Relaxed structures from a DFT study of SiHI adsorbed on Si-terminated C49-TiSi2(021) (axes a < c < b)

They can include metastable forms and reference structures, such as a clean host or a free molecule. Learned potentials proposed many of the starting structures, and made any amorphous part.

A slab (HISi61Ti30), relaxed in rev-vdW-DF2 with the first 50 atoms held:
93
Lattice="11.7086 0 0 -1.6479 11.592 0 0 0 25" pbc="T T F"
Si 1.822 2.099 6
Si 10.859 4.418 6
Si 8.188 6.736 6
Si 5.517 9.055 6
Si 2.845 11.373 6
Si 8.806 2.053 6.371
Si 6.135 4.371 6.371
Si 3.464 6.689 6.371
Si 0.793 9.008 6.371
Si 9.83 11.326 6.371
Ti 7.108 0.096 7.026
Ti 4.437 2.414 7.026
Ti 1.766 4.732 7.026
Ti -0.906 7.051 7.026
Ti 8.132 9.369 7.026
Ti 11.299 2.226 7.299
Ti 8.627 4.544 7.299
Ti 5.956 6.863 7.299
Ti 3.285 9.181 7.299
Ti 0.614 11.499 7.299
Si 9.6 0.269 7.954
Si 6.929 2.587 7.954
Si 4.258 4.906 7.954
Si 1.586 7.224 7.954
Si -1.085 9.543 7.954
Si 4.876 0.222 8.325
Si 2.205 2.541 8.325
Si -0.466 4.859 8.325
Si 8.571 7.177 8.325
Si 5.9 9.496 8.325
Si 0.732 0.844 9.162
Si 9.77 3.162 9.162
Si 7.098 5.481 9.162
Si 4.427 7.799 9.162
Si 1.756 10.117 9.162
Si 7.717 0.797 9.533
Si 5.045 3.115 9.533
Si 2.374 5.434 9.533
Si -0.297 7.752 9.533
Si 8.74 10.07 9.533
Ti 3.347 1.158 10.188
Ti 0.676 3.477 10.188
Ti 9.713 5.795 10.188
Ti 7.042 8.114 10.188
Ti 4.371 10.432 10.188
Ti 10.209 0.97 10.46
Ti 7.538 3.289 10.46
Ti 4.866 5.607 10.46
Ti 2.195 7.926 10.46
Ti -0.476 10.244 10.46
Si 5.851 1.336 11.133
Si 3.171 3.662 11.133
Si 0.501 5.973 11.137
Si 9.538 8.292 11.135
Si 6.867 10.61 11.136
Si 1.121 1.302 11.488
Si 10.185 3.635 11.516
Si 7.518 5.965 11.514
Si 4.837 8.276 11.516
Si 2.154 10.565 11.488
Si 8.712 1.946 12.326
Si 6.048 4.271 12.314
Si 3.372 6.58 12.325
Si 0.697 8.885 12.324
Si 9.722 11.215 12.324
Si 3.93 1.828 12.746
Si 1.257 4.182 12.818
Si 10.293 6.459 12.816
Si 7.619 8.781 12.816
Si 4.986 11.105 12.82
Ti 8.582 4.495 13.336
Ti 5.913 6.811 13.336
Ti 0.55 11.427 13.272
Ti 11.263 2.173 13.36
Ti 3.238 9.138 13.359
Ti 6.461 2.069 13.588
Ti 3.809 4.369 13.588
Ti 1.124 6.687 13.619
Ti 10.162 9.01 13.614
Ti 7.485 11.327 13.619
Si 4.715 0.09 14.3
Si 2.099 2.363 14.299
Si -0.545 4.762 14.37
Si 8.495 7.088 14.364
Si 5.817 9.401 14.369
Si 8.888 2.152 14.64
Si 6.217 4.466 14.63
Si 3.549 6.785 14.639
Si 0.876 9.119 14.646
Si 9.928 11.425 14.646
Si 3.531 1.369 15.938
H 4.303 2.26 16.861
I 0.623 11.51 17.563

A slab (HISi61Ti30), relaxed in rev-vdW-DF2 with the first 50 atoms held:
93
Lattice="11.7086 0 0 -1.6479 11.592 0 0 0 25" pbc="T T F"
Si 1.822 2.099 6
Si 10.859 4.418 6
Si 8.188 6.736 6
Si 5.517 9.055 6
Si 2.845 11.373 6
Si 8.806 2.053 6.371
Si 6.135 4.371 6.371
Si 3.464 6.689 6.371
Si 0.793 9.008 6.371
Si 9.83 11.326 6.371
Ti 7.108 0.096 7.026
Ti 4.437 2.414 7.026
Ti 1.766 4.732 7.026
Ti -0.906 7.051 7.026
Ti 8.132 9.369 7.026
Ti 11.299 2.226 7.299
Ti 8.627 4.544 7.299
Ti 5.956 6.863 7.299
Ti 3.285 9.181 7.299
Ti 0.614 11.499 7.299
Si 9.6 0.269 7.954
Si 6.929 2.587 7.954
Si 4.258 4.906 7.954
Si 1.586 7.224 7.954
Si -1.085 9.543 7.954
Si 4.876 0.222 8.325
Si 2.205 2.541 8.325
Si -0.466 4.859 8.325
Si 8.571 7.177 8.325
Si 5.9 9.496 8.325
Si 0.732 0.844 9.162
Si 9.77 3.162 9.162
Si 7.098 5.481 9.162
Si 4.427 7.799 9.162
Si 1.756 10.117 9.162
Si 7.717 0.797 9.533
Si 5.045 3.115 9.533
Si 2.374 5.434 9.533
Si -0.297 7.752 9.533
Si 8.74 10.07 9.533
Ti 3.347 1.158 10.188
Ti 0.676 3.477 10.188
Ti 9.713 5.795 10.188
Ti 7.042 8.114 10.188
Ti 4.371 10.432 10.188
Ti 10.209 0.97 10.46
Ti 7.538 3.289 10.46
Ti 4.866 5.607 10.46
Ti 2.195 7.926 10.46
Ti -0.476 10.244 10.46
Si 5.845 1.331 11.141
Si 3.167 3.668 11.129
Si 0.502 5.969 11.128
Si 9.539 8.289 11.135
Si 6.869 10.611 11.133
Si 1.15 1.321 11.515
Si 10.187 3.644 11.517
Si 7.512 5.967 11.521
Si 4.847 8.275 11.51
Si 2.168 10.595 11.515
Si 8.717 1.945 12.321
Si 6.042 4.276 12.331
Si 3.374 6.592 12.312
Si 9.743 11.217 12.329
Si 0.731 8.921 12.399
Si 3.914 1.871 12.771
Si 1.251 4.131 12.815
Si 10.289 6.46 12.797
Si 7.626 8.78 12.793
Si 4.968 11.098 12.801
Ti 11.249 2.165 13.333
Ti 8.581 4.489 13.339
Ti 3.259 9.146 13.346
Ti 5.895 6.825 13.352
Ti 0.581 11.47 13.351
Ti 6.472 2.066 13.606
Ti 3.777 4.404 13.616
Ti 1.119 6.659 13.565
Ti 10.152 8.992 13.6
Ti 7.491 11.316 13.626
Si 4.801 0.194 14.306
Si -0.552 4.762 14.349
Si 8.48 7.083 14.349
Si 2.136 2.445 14.361
Si 5.845 9.371 14.362
Si 8.891 2.144 14.633
Si 6.208 4.477 14.648
Si 9.923 11.406 14.646
Si 3.484 6.798 14.691
Si 0.808 9.019 14.771
Si 2.797 9.798 15.813
H 2.468 10.723 16.943
I 3.663 7.775 17.394

A slab (HISi61Ti30), relaxed in rev-vdW-DF2 with the first 50 atoms held:
93
Lattice="11.7086 0 0 -1.6479 11.592 0 0 0 25" pbc="T T F"
Si 1.822 2.099 6
Si 10.859 4.418 6
Si 8.188 6.736 6
Si 5.517 9.055 6
Si 2.845 11.373 6
Si 8.806 2.053 6.371
Si 6.135 4.371 6.371
Si 3.464 6.689 6.371
Si 0.793 9.008 6.371
Si 9.83 11.326 6.371
Ti 7.108 0.096 7.026
Ti 4.437 2.414 7.026
Ti 1.766 4.732 7.026
Ti -0.906 7.051 7.026
Ti 8.132 9.369 7.026
Ti 11.299 2.226 7.299
Ti 8.627 4.544 7.299
Ti 5.956 6.863 7.299
Ti 3.285 9.181 7.299
Ti 0.614 11.499 7.299
Si 9.6 0.269 7.954
Si 6.929 2.587 7.954
Si 4.258 4.906 7.954
Si 1.586 7.224 7.954
Si -1.085 9.543 7.954
Si 4.876 0.222 8.325
Si 2.205 2.541 8.325
Si -0.466 4.859 8.325
Si 8.571 7.177 8.325
Si 5.9 9.496 8.325
Si 0.732 0.844 9.162
Si 9.77 3.162 9.162
Si 7.098 5.481 9.162
Si 4.427 7.799 9.162
Si 1.756 10.117 9.162
Si 7.717 0.797 9.533
Si 5.045 3.115 9.533
Si 2.374 5.434 9.533
Si -0.297 7.752 9.533
Si 8.74 10.07 9.533
Ti 3.347 1.158 10.188
Ti 0.676 3.477 10.188
Ti 9.713 5.795 10.188
Ti 7.042 8.114 10.188
Ti 4.371 10.432 10.188
Ti 10.209 0.97 10.46
Ti 7.538 3.289 10.46
Ti 4.866 5.607 10.46
Ti 2.195 7.926 10.46
Ti -0.476 10.244 10.46
Si 5.836 1.362 11.113
Si 3.169 3.652 11.131
Si 0.5 5.966 11.113
Si 9.542 8.296 11.123
Si 6.868 10.604 11.148
Si 1.157 1.328 11.517
Si 10.19 3.653 11.517
Si 7.51 5.966 11.52
Si 4.832 8.255 11.52
Si 2.182 10.601 11.519
Si 8.716 1.964 12.317
Si 6.039 4.276 12.323
Si 0.717 8.914 12.324
Si 9.758 11.223 12.318
Si 3.381 6.587 12.383
Si 3.921 1.817 12.804
Si 1.244 4.14 12.788
Si 10.288 6.461 12.761
Si 7.659 8.76 12.818
Si 4.907 11.157 12.76
Ti 11.255 2.179 13.334
Ti 8.573 4.498 13.345
Ti 0.576 11.439 13.345
Ti 5.935 6.801 13.407
Ti 3.257 9.135 13.367
Ti 1.069 6.679 13.543
Ti 6.456 2.058 13.607
Ti 3.77 4.337 13.582
Ti 10.178 8.994 13.607
Ti 7.534 11.378 13.585
Si 2.11 2.438 14.344
Si -0.568 4.778 14.337
Si 5.876 9.608 14.277
Si 4.779 0.153 14.371
Si 8.577 7.04 14.365
Si 8.888 2.164 14.632
Si 6.169 4.453 14.643
Si 0.894 9.066 14.65
Si 9.934 11.421 14.631
Si 3.306 6.659 14.758
H 6.098 6.971 15.31
Si 4.924 8.05 15.636
I 5.244 8.133 18.087

A slab (HISi61Ti30), relaxed in rev-vdW-DF2 with the first 50 atoms held:
93
Lattice="11.7086 0 0 -1.6479 11.592 0 0 0 25" pbc="T T F"
Si 1.822 2.099 6
Si 10.859 4.418 6
Si 8.188 6.736 6
Si 5.517 9.055 6
Si 2.845 11.373 6
Si 8.806 2.053 6.371
Si 6.135 4.371 6.371
Si 3.464 6.689 6.371
Si 0.793 9.008 6.371
Si 9.83 11.326 6.371
Ti 7.108 0.096 7.026
Ti 4.437 2.414 7.026
Ti 1.766 4.732 7.026
Ti -0.906 7.051 7.026
Ti 8.132 9.369 7.026
Ti 11.299 2.226 7.299
Ti 8.627 4.544 7.299
Ti 5.956 6.863 7.299
Ti 3.285 9.181 7.299
Ti 0.614 11.499 7.299
Si 9.6 0.269 7.954
Si 6.929 2.587 7.954
Si 4.258 4.906 7.954
Si 1.586 7.224 7.954
Si -1.085 9.543 7.954
Si 4.876 0.222 8.325
Si 2.205 2.541 8.325
Si -0.466 4.859 8.325
Si 8.571 7.177 8.325
Si 5.9 9.496 8.325
Si 0.732 0.844 9.162
Si 9.77 3.162 9.162
Si 7.098 5.481 9.162
Si 4.427 7.799 9.162
Si 1.756 10.117 9.162
Si 7.717 0.797 9.533
Si 5.045 3.115 9.533
Si 2.374 5.434 9.533
Si -0.297 7.752 9.533
Si 8.74 10.07 9.533
Ti 3.347 1.158 10.188
Ti 0.676 3.477 10.188
Ti 9.713 5.795 10.188
Ti 7.042 8.114 10.188
Ti 4.371 10.432 10.188
Ti 10.209 0.97 10.46
Ti 7.538 3.289 10.46
Ti 4.866 5.607 10.46
Ti 2.195 7.926 10.46
Ti -0.476 10.244 10.46
Si 5.85 1.336 11.126
Si 3.174 3.659 11.143
Si 0.494 5.984 11.114
Si 9.539 8.282 11.143
Si 6.866 10.605 11.133
Si 1.116 1.27 11.493
Si 10.14 3.608 11.482
Si 7.497 5.951 11.504
Si 4.845 8.271 11.506
Si 2.166 10.585 11.502
Si 8.683 1.926 12.322
Si 6.016 4.254 12.321
Si 3.384 6.577 12.321
Si 0.692 8.893 12.319
Si 9.71 11.172 12.316
Si 3.973 1.811 12.823
Si 1.213 4.196 12.799
Si 7.615 8.773 12.806
Si 4.947 11.092 12.807
Si 10.304 6.437 12.853
Ti 11.21 2.134 13.295
Ti 8.537 4.49 13.323
Ti 5.909 6.799 13.342
Ti 3.24 9.131 13.318
Ti 0.573 11.396 13.348
Ti 6.463 2.042 13.613
Ti 3.767 4.377 13.625
Ti 1.158 6.719 13.579
Ti 10.152 8.981 13.616
Ti 7.473 11.319 13.61
Si 1.966 2.274 14.098
Si 4.809 0.109 14.379
Si 10.984 4.555 14.377
Si 8.47 7.08 14.363
Si 5.82 9.4 14.365
Si 8.893 2.159 14.642
Si 6.222 4.463 14.629
Si 3.572 6.855 14.63
Si 0.895 9.095 14.641
Si 9.893 11.398 14.634
Si 0.715 5.701 15.834
I 2.609 3.687 16.333
H 0.253 5.782 17.262
